Relaxed structures: P-3m1 MgBr2(0001) on C2/c LaNbO4(22-1)

4 cells of MgBr2(0001) on 1 of LaNbO4(22-1), with [1-100] along [1-10]; the film is strained by +4.7% and +1.0% in the plane and −1.9% along its normal. The learned potential PET-MAD placed the film on the substrate, for up to three pairs of terminations. DFT then relaxed up to 6 Å on each side of the interface, with the rest of the substrate held and the rest of the film rigid, and the same atoms of each slab alone.

The interface (24 Br, 12 La, 12 Mg, 12 Nb and 48 O atoms), relaxed in r2SCAN+rVV10:
108
Lattice="6.8024 0 0 -0.2877 7.8739 0 0 0 50.4" pbc="T T F"
O 1.873 7.774 7.334
O 0.297 2.491 8.247
O 4.849 0.397 8.416
O 4.539 3.755 8.568
Nb 5.467 2.11 8.942
La 2.167 3.86 9.027
Nb 2.239 7.867 9.027
La 5.449 6.08 9.063
O 3.094 6.147 9.425
O 2.919 1.815 9.703
O 0.496 7.464 9.726
O 0.176 4.456 10.326
O 5.694 1.825 10.768
O 5.033 6.434 11.31
O 2.733 4.317 11.357
O 2.504 7.765 11.69
Nb 3.298 6.074 11.935
La 0.306 0.206 12.023
La 3.699 2.14 12.122
Nb 0.369 4.144 12.158
O 1.194 2.456 12.539
O 0.948 5.864 12.74
O 5.445 3.862 12.76
O 5.133 0.619 13.453
O 3.536 5.842 13.752
O 3.213 2.645 14.443
O 0.923 0.578 14.46
O 0.655 4.026 14.684
Nb 1.478 2.327 15.011
La 4.968 4.301 15.113
La 1.587 6.273 15.172
Nb 5.365 0.374 15.275
O 5.901 6.549 15.602
O 3.631 0.056 15.843
O 5.92 2.123 15.826
O 3.02 4.733 16.533
O 1.71 2.082 16.832
O 5.612 4.692 17.54
O 1.099 6.758 17.523
O 5.631 0.266 17.764
Nb 6.166 6.441 18.091
La 3.142 0.541 18.194
La 6.564 2.513 18.252
Nb 3.252 4.487 18.355
O 4.075 2.789 18.682
O 1.517 4.17 18.923
O 3.806 6.236 18.906
O 1.194 0.972 19.614
O 6.399 6.195 19.913
O 3.776 0.952 20.648
O 6.095 2.917 20.629
O 3.537 4.356 20.839
Nb 4.365 2.673 21.238
La 1.045 4.646 21.244
La 4.44 6.629 21.34
Nb 1.426 0.751 21.438
O 1.937 6.926 21.769
O 1.999 2.479 22.026
O 6.506 0.405 22.074
O 5.827 4.983 22.537
O 4.551 2.37 23.073
O 1.794 4.983 23.613
O 3.943 7.218 23.681
O 1.684 0.655 23.988
Nb 2.191 6.778 24.24
La 6.096 0.76 24.395
La 2.579 2.949 24.431
Nb 6.044 4.716 24.365
O 0.147 3.065 24.739
O -0.085 6.413 24.873
O 4.377 4.461 25.005
O 2.509 6.697 25.995
Br 4.313 1.933 27.221
Br 0.866 0.596 27.57
Br 1.202 4.234 27.801
Br 4.908 5.89 27.772
Mg 2.419 6.553 27.884
Mg 2.381 2.23 29.108
Mg 5.854 0.032 29.391
Mg 5.828 4.272 29.587
Br 3.092 7.87 30.196
Br 0.087 2.142 30.655
Br 3.565 3.837 30.673
Br -0.048 6.22 30.896
Br 5.837 0.118 33.952
Br 2.363 2.086 33.952
Br 5.693 4.054 33.952
Br 2.22 6.023 33.952
Mg 3.572 0.115 35.411
Mg 0.099 2.083 35.411
Mg 3.428 4.052 35.411
Mg -0.045 6.02 35.411
Br 1.306 0.11 36.87
Br 4.635 2.079 36.87
Br 1.162 4.047 36.87
Br 4.491 6.016 36.87
Br 5.834 0.14 40.114
Br 2.361 2.108 40.114
Br 5.69 4.077 40.114
Br 2.217 6.045 40.114
Mg 3.568 0.14 41.573
Mg 0.095 2.108 41.573
Mg 3.424 4.077 41.573
Mg -0.049 6.045 41.573
Br 1.305 0.138 43.041
Br 4.635 2.107 43.041
Br 1.162 4.075 43.041
Br 4.491 6.043 43.041

The strained slab of P-3m1 MgBr2(0001) alone (24 Br and 12 Mg atoms), relaxed in r2SCAN+rVV10:
36
Lattice="6.8024 0 0 -0.2877 7.8739 0 0 0 28.8" pbc="T T F"
Br 1.358 0.19 6.753
Br 4.686 2.16 6.753
Br 1.213 4.129 6.752
Br 4.542 6.096 6.752
Mg 5.892 0.19 8.219
Mg 2.419 2.162 8.217
Mg 5.748 4.129 8.221
Mg 2.276 6.099 8.219
Br 3.629 0.189 9.677
Br 0.155 2.157 9.676
Br 3.485 4.127 9.678
Br 0.014 6.095 9.678
Br 5.905 0.119 12.959
Br 2.432 2.087 12.959
Br 5.761 4.055 12.959
Br 2.288 6.024 12.959
Mg 3.64 0.116 14.418
Mg 0.167 2.084 14.418
Mg 3.497 4.053 14.418
Mg 0.023 6.021 14.418
Br 1.374 0.111 15.877
Br 4.704 2.08 15.877
Br 1.23 4.048 15.877
Br 4.56 6.017 15.877
Br 5.902 0.141 19.121
Br 2.429 2.109 19.121
Br 5.759 4.078 19.121
Br 2.285 6.046 19.121
Mg 3.636 0.141 20.58
Mg 0.163 2.109 20.58
Mg 3.493 4.078 20.58
Mg 0.019 6.046 20.58
Br 1.374 0.139 22.048
Br 4.703 2.107 22.048
Br 1.23 4.076 22.048
Br 4.559 6.045 22.048
